Relaxed surfaces of FeIr2Mg2 (I4/mmm)

Miller indices refer to the conventional cell with roughly a = 3.1 Å, c = 16.5 Å. A slab's termination, or an adsorbate's site, needn't be the most stable one. Unless it was free, the lattice is the bulk crystal's, which may come from another functional.

A (001) slab (2 Fe, 4 Ir and 4 Mg atoms), relaxed in r2SCAN:
10
Lattice="3.0659 0 0 0 3.0659 0 0 0 28.484" pbc="T T F"
Mg 1.533 1.533 7.175
Ir 0 0 8.705
Fe 1.533 1.533 10.156
Ir 0 0 11.606
Mg 1.533 1.533 13.151
Mg 0 0 15.333
Ir 1.533 1.533 16.878
Fe 0 0 18.328
Ir 1.533 1.533 19.778
Mg 0 0 21.308
